Relaxed structures from a DFT study of BHOCH(CH2N(CH3)2)(CH3) adsorbed on Cu(111)

They can include metastable forms and reference structures, such as a clean host or a free molecule. Learned potentials proposed many of the starting structures, and made any amorphous part.

A slab (BC5Cu64H13NO), relaxed in rev-vdW-DF2 with the first 32 atoms held:
85
Lattice="10.2041 0 0 -5.102 8.837 0 0 0 25" pbc="T T F"
Cu 1.276 0.736 6
Cu 3.826 0.736 6
Cu 6.378 0.736 6
Cu 8.929 0.736 6
Cu 0 2.946 6
Cu 2.551 2.946 6
Cu 5.102 2.946 6
Cu 7.653 2.946 6
Cu -1.276 5.155 6
Cu 1.275 5.155 6
Cu 3.826 5.155 6
Cu 6.378 5.155 6
Cu -2.551 7.364 6
Cu 0 7.364 6
Cu 2.551 7.364 6
Cu 5.102 7.364 6
Cu 0 0 8.083
Cu 2.551 0 8.083
Cu 5.102 0 8.083
Cu 7.653 0 8.083
Cu -1.276 2.209 8.083
Cu 1.275 2.209 8.083
Cu 3.826 2.209 8.083
Cu 6.378 2.209 8.083
Cu -2.551 4.418 8.083
Cu 0 4.418 8.083
Cu 2.551 4.418 8.083
Cu 5.102 4.418 8.083
Cu -3.827 6.628 8.083
Cu -1.276 6.628 8.083
Cu 1.276 6.628 8.083
Cu 3.826 6.628 8.083
Cu -0.031 1.495 10.144
Cu 2.517 1.495 10.137
Cu -1.312 3.697 10.148
Cu 3.79 3.71 10.131
Cu 6.337 3.699 10.148
Cu -2.589 5.908 10.143
Cu -0.036 5.904 10.132
Cu -3.858 8.121 10.137
Cu -1.317 8.121 10.132
Cu 3.796 8.123 10.135
Cu 5.083 1.485 10.181
Cu 7.591 1.481 10.19
Cu 1.252 3.694 10.154
Cu 2.526 5.899 10.158
Cu 5.056 5.903 10.17
Cu 1.231 8.141 10.167
Cu 3.764 0.73 12.175
Cu 1.232 0.763 12.206
Cu 8.901 0.77 12.182
Cu -0.039 2.97 12.209
Cu 2.521 2.958 12.241
Cu 5.041 2.992 12.211
Cu 7.604 2.979 12.201
Cu -1.327 5.174 12.216
Cu 1.195 5.181 12.19
Cu 6.356 5.186 12.21
Cu -2.604 7.387 12.209
Cu -0.066 7.372 12.166
Cu 2.507 7.404 12.155
Cu 5.068 7.413 12.193
Cu 3.774 5.221 12.278
Cu 6.325 0.752 12.454
B 3.821 3.795 13.789
H 3.687 5.069 13.986
H 3.97 1.27 14.295
H 3.245 8.603 14.722
N 6.392 0.571 14.81
H 1.279 7.3 14.795
H 8.273 1.543 14.887
H -0.332 8.038 14.907
O 3.909 3.216 15.017
H 6.208 2.628 15.107
C 7.813 0.597 15.207
C 4.215 1.823 15.232
C 0.709 8.126 15.245
C 5.727 1.711 15.481
H 2.271 1.445 16.077
H 7.914 0.497 16.307
H 0.749 8.029 16.35
C 3.328 1.339 16.362
H 3.522 0.283 16.59
H 5.92 1.65 16.574
H 3.51 1.933 17.27

A slab (BC5Cu64H13NO), relaxed in rev-vdW-DF2 with the first 32 atoms held:
85
Lattice="10.2041 0 0 -5.102 8.837 0 0 0 25" pbc="T T F"
Cu 1.276 0.736 6
Cu 3.826 0.736 6
Cu 6.378 0.736 6
Cu 8.929 0.736 6
Cu 0 2.946 6
Cu 2.551 2.946 6
Cu 5.102 2.946 6
Cu 7.653 2.946 6
Cu -1.276 5.155 6
Cu 1.275 5.155 6
Cu 3.826 5.155 6
Cu 6.378 5.155 6
Cu -2.551 7.364 6
Cu 0 7.364 6
Cu 2.551 7.364 6
Cu 5.102 7.364 6
Cu 0 0 8.083
Cu 2.551 0 8.083
Cu 5.102 0 8.083
Cu 7.653 0 8.083
Cu -1.276 2.209 8.083
Cu 1.275 2.209 8.083
Cu 3.826 2.209 8.083
Cu 6.378 2.209 8.083
Cu -2.551 4.418 8.083
Cu 0 4.418 8.083
Cu 2.551 4.418 8.083
Cu 5.102 4.418 8.083
Cu -3.827 6.628 8.083
Cu -1.276 6.628 8.083
Cu 1.276 6.628 8.083
Cu 3.826 6.628 8.083
Cu -0.031 1.493 10.141
Cu 7.619 1.49 10.131
Cu -1.308 3.704 10.146
Cu 1.239 3.703 10.142
Cu 3.792 3.701 10.138
Cu -0.037 5.916 10.139
Cu 2.514 5.913 10.139
Cu -3.858 8.123 10.13
Cu 1.24 8.116 10.139
Cu 2.542 1.478 10.193
Cu 5.051 1.476 10.167
Cu 6.346 3.72 10.164
Cu -2.59 5.905 10.152
Cu 5.077 5.905 10.16
Cu -1.321 8.146 10.202
Cu 3.807 8.114 10.151
Cu 1.219 0.78 12.182
Cu 6.352 0.751 12.171
Cu 8.887 0.76 12.208
Cu 7.623 2.947 12.192
Cu -0.043 2.971 12.213
Cu 2.495 2.989 12.187
Cu 5.048 2.965 12.159
Cu -1.296 5.174 12.205
Cu 1.227 5.184 12.214
Cu 3.748 5.177 12.189
Cu -2.614 7.378 12.215
Cu -0.037 7.38 12.198
Cu 2.515 7.388 12.206
Cu 5.065 7.399 12.249
Cu 6.329 5.135 12.291
Cu 3.786 0.769 12.466
B 6.394 6.577 13.791
H 6.217 5.306 13.987
H 1.464 0.266 14.315
H 5.879 1.658 14.718
N 3.904 0.905 14.82
H 3.95 3.012 14.826
H 0.656 8.719 14.869
H 2.32 2.317 14.952
O -3.737 7.153 15.021
H -1.426 7.689 15.108
C 5.328 0.838 15.201
C -3.4 8.536 15.246
C 3.363 2.198 15.276
C -1.885 8.614 15.489
H 9.977 0.118 16.108
H 5.443 0.925 16.301
C 0.833 0.192 16.386
H 3.419 2.281 16.381
H 1.057 1.241 16.625
H -1.686 8.665 16.581
H -4.095 8.421 17.286

A slab (BC5Cu64H13NO), relaxed in rev-vdW-DF2 with the first 32 atoms held:
85
Lattice="10.2041 0 0 -5.102 8.837 0 0 0 25" pbc="T T F"
Cu 1.276 0.736 6
Cu 3.826 0.736 6
Cu 6.378 0.736 6
Cu 8.929 0.736 6
Cu 0 2.946 6
Cu 2.551 2.946 6
Cu 5.102 2.946 6
Cu 7.653 2.946 6
Cu -1.276 5.155 6
Cu 1.275 5.155 6
Cu 3.826 5.155 6
Cu 6.378 5.155 6
Cu -2.551 7.364 6
Cu 0 7.364 6
Cu 2.551 7.364 6
Cu 5.102 7.364 6
Cu 0 0 8.083
Cu 2.551 0 8.083
Cu 5.102 0 8.083
Cu 7.653 0 8.083
Cu -1.276 2.209 8.083
Cu 1.275 2.209 8.083
Cu 3.826 2.209 8.083
Cu 6.378 2.209 8.083
Cu -2.551 4.418 8.083
Cu 0 4.418 8.083
Cu 2.551 4.418 8.083
Cu 5.102 4.418 8.083
Cu -3.827 6.628 8.083
Cu -1.276 6.628 8.083
Cu 1.276 6.628 8.083
Cu 3.826 6.628 8.083
Cu -0.033 1.49 10.143
Cu 2.516 1.493 10.147
Cu 7.621 1.489 10.136
Cu -1.308 3.7 10.135
Cu 1.246 3.701 10.146
Cu -2.58 5.922 10.149
Cu -0.034 5.914 10.143
Cu 2.512 5.915 10.132
Cu 5.064 5.911 10.117
Cu 1.235 8.126 10.132
Cu 3.806 8.111 10.148
Cu 5.07 1.514 10.177
Cu 3.813 3.682 10.184
Cu 6.32 3.696 10.181
Cu -3.847 8.118 10.168
Cu -1.333 8.111 10.184
Cu 3.749 5.184 12.142
Cu 1.224 0.788 12.209
Cu 3.781 0.777 12.188
Cu 6.346 0.758 12.186
Cu 8.891 0.753 12.206
Cu -0.039 2.97 12.213
Cu 2.496 2.971 12.215
Cu 7.629 2.965 12.169
Cu -1.301 5.162 12.188
Cu 1.227 5.181 12.208
Cu 6.324 5.198 12.173
Cu -0.028 7.392 12.201
Cu 2.5 7.399 12.196
Cu 5.058 7.386 12.247
Cu -2.577 7.399 12.345
Cu 5.066 2.994 12.449
B 6.316 6.595 13.81
H 4.044 5.465 14.073
H -2.796 7.216 14.082
H 7.284 2.367 14.691
H 5.413 0.958 14.796
N 5.299 3.068 14.876
H 7.141 4.13 14.942
H 3.764 1.609 14.993
O 5.795 6.106 14.977
C 4.494 5.505 15.095
C 6.732 3.155 15.226
C 4.814 1.736 15.292
H 3.579 7.409 15.5
H 3.476 3.753 15.636
C 4.528 4.082 15.632
H 2.604 6.011 16.021
C 3.627 6.408 15.955
H 6.872 3.011 16.317
H 4.902 1.608 16.39
H 4.877 4.087 16.687
H 4.044 6.5 16.969

A slab (BC5Cu64H13NO), relaxed in rev-vdW-DF2 with the first 32 atoms held:
85
Lattice="10.2041 0 0 -5.102 8.837 0 0 0 25" pbc="T T F"
Cu 1.276 0.736 6
Cu 3.826 0.736 6
Cu 6.378 0.736 6
Cu 8.929 0.736 6
Cu 0 2.946 6
Cu 2.551 2.946 6
Cu 5.102 2.946 6
Cu 7.653 2.946 6
Cu -1.276 5.155 6
Cu 1.275 5.155 6
Cu 3.826 5.155 6
Cu 6.378 5.155 6
Cu -2.551 7.364 6
Cu 0 7.364 6
Cu 2.551 7.364 6
Cu 5.102 7.364 6
Cu 0 0 8.083
Cu 2.551 0 8.083
Cu 5.102 0 8.083
Cu 7.653 0 8.083
Cu -1.276 2.209 8.083
Cu 1.275 2.209 8.083
Cu 3.826 2.209 8.083
Cu 6.378 2.209 8.083
Cu -2.551 4.418 8.083
Cu 0 4.418 8.083
Cu 2.551 4.418 8.083
Cu 5.102 4.418 8.083
Cu -3.827 6.628 8.083
Cu -1.276 6.628 8.083
Cu 1.276 6.628 8.083
Cu 3.826 6.628 8.083
Cu -0.027 1.491 10.14
Cu 7.62 1.49 10.139
Cu -1.312 3.695 10.131
Cu 3.794 3.704 10.142
Cu 6.343 3.699 10.139
Cu -2.592 5.916 10.132
Cu 5.067 5.915 10.143
Cu -1.314 8.132 10.127
Cu 1.238 8.121 10.139
Cu 3.797 8.122 10.142
Cu 2.531 1.484 10.178
Cu 5.051 1.484 10.178
Cu 1.234 3.722 10.179
Cu -0.02 5.901 10.159
Cu 2.493 5.899 10.185
Cu -3.852 8.119 10.153
Cu -1.338 5.143 12.137
Cu 1.206 0.767 12.214
Cu 6.362 0.771 12.197
Cu 8.888 0.764 12.213
Cu -0.053 2.963 12.199
Cu 2.506 2.987 12.187
Cu 5.062 2.989 12.204
Cu 7.601 2.966 12.204
Cu 3.792 5.187 12.196
Cu 6.323 5.18 12.195
Cu -2.583 7.388 12.238
Cu -0.055 7.403 12.17
Cu 2.517 7.406 12.175
Cu 5.07 7.389 12.208
Cu 3.784 0.78 12.326
Cu 1.21 5.201 12.437
B -1.295 8.103 13.806
H 3.85 0.521 14.073
H -1.458 5.574 14.061
H 2.854 6.767 14.706
H 3.101 4.434 14.805
N 1.234 5.423 14.883
H 1.693 3.355 14.997
O -1.119 7.405 14.97
H 1.266 7.547 14.952
C -1.273 5.979 15.085
C 1.892 6.696 15.237
C 2.125 4.321 15.298
H -3.38 6.167 15.47
H -0.294 4.209 15.636
C -0.037 5.28 15.631
C -2.5 5.696 15.933
H 7.521 4.613 15.995
H 2.084 6.74 16.329
H 2.277 4.328 16.397
H 0.131 5.585 16.688
H -2.375 6.099 16.949

A slab (BC5Cu64H13NO), relaxed in rev-vdW-DF2 with the first 32 atoms held:
85
Lattice="10.2041 0 0 -5.102 8.837 0 0 0 25" pbc="T T F"
Cu 1.276 0.736 6
Cu 3.826 0.736 6
Cu 6.378 0.736 6
Cu 8.929 0.736 6
Cu 0 2.946 6
Cu 2.551 2.946 6
Cu 5.102 2.946 6
Cu 7.653 2.946 6
Cu -1.276 5.155 6
Cu 1.275 5.155 6
Cu 3.826 5.155 6
Cu 6.378 5.155 6
Cu -2.551 7.364 6
Cu 0 7.364 6
Cu 2.551 7.364 6
Cu 5.102 7.364 6
Cu 0 0 8.083
Cu 2.551 0 8.083
Cu 5.102 0 8.083
Cu 7.653 0 8.083
Cu -1.276 2.209 8.083
Cu 1.275 2.209 8.083
Cu 3.826 2.209 8.083
Cu 6.378 2.209 8.083
Cu -2.551 4.418 8.083
Cu 0 4.418 8.083
Cu 2.551 4.418 8.083
Cu 5.102 4.418 8.083
Cu -3.827 6.628 8.083
Cu -1.276 6.628 8.083
Cu 1.276 6.628 8.083
Cu 3.826 6.628 8.083
Cu -0.036 1.492 10.143
Cu 2.522 1.488 10.146
Cu 7.615 1.496 10.144
Cu -1.317 3.704 10.143
Cu 1.238 3.696 10.143
Cu 6.341 3.701 10.149
Cu 2.52 5.909 10.146
Cu 5.072 5.911 10.146
Cu -3.853 8.116 10.14
Cu -1.298 8.113 10.14
Cu 3.793 8.126 10.143
Cu 5.058 1.488 10.161
Cu 3.792 3.698 10.153
Cu -2.588 5.921 10.16
Cu -0.041 5.926 10.17
Cu 1.226 8.114 10.174
Cu 3.764 0.746 12.245
Cu 1.206 0.771 12.193
Cu 6.349 0.783 12.201
Cu 8.882 0.763 12.212
Cu -0.054 2.971 12.203
Cu 2.506 2.967 12.211
Cu 5.054 2.967 12.215
Cu 7.602 2.974 12.219
Cu -1.336 5.157 12.203
Cu 1.246 5.164 12.185
Cu 3.794 5.18 12.209
Cu 6.33 5.183 12.213
Cu 2.535 7.386 12.199
Cu 5.062 7.388 12.2
Cu -2.598 7.408 12.251
Cu -0.016 7.374 12.291
B -1.271 8.051 13.818
H -0.136 7.431 13.98
H 2.256 3.047 14.408
H 1.767 0.687 14.521
H 4.594 1.993 14.767
H -4.069 7.174 14.985
O -1.705 8.352 15.064
C 2.14 0.142 15.416
C 2.347 3.321 15.504
H 2.843 4.303 15.529
C 4.484 2.266 15.846
C -3.951 7.896 15.807
H 1.323 3.42 15.896
H 4.976 3.243 15.981
H 5.267 8.338 16.017
N 3.1 2.362 16.263
H 5.011 1.509 16.442
C 2.41 1.12 16.567
H -3.603 7.357 16.702
H 1.436 1.385 17.012
H 2.988 0.577 17.335
